Relaxed surfaces of Al2CS (P-3m1)

Miller indices refer to the conventional cell with roughly a = 3.4 Å, c = 11.8 Å. A slab's termination, or an adsorbate's site, needn't be the most stable one. Unless it was free, the lattice is the bulk crystal's, which may come from another functional.

A (0001) slab (4 Al, 2 C and 2 S atoms), relaxed in r2SCAN+rVV10:
8
Lattice="3.4924 0 0 -1.7462 3.0245 0 0 0 22.3555" pbc="T T F"
S 0 2.016 6.96
Al 1.746 1.008 8.039
C 1.746 1.008 9.959
Al 0 2.016 10.289
Al 1.746 1.008 12.067
C 0 2.016 12.396
Al 0 2.016 14.316
S 1.746 1.008 15.396
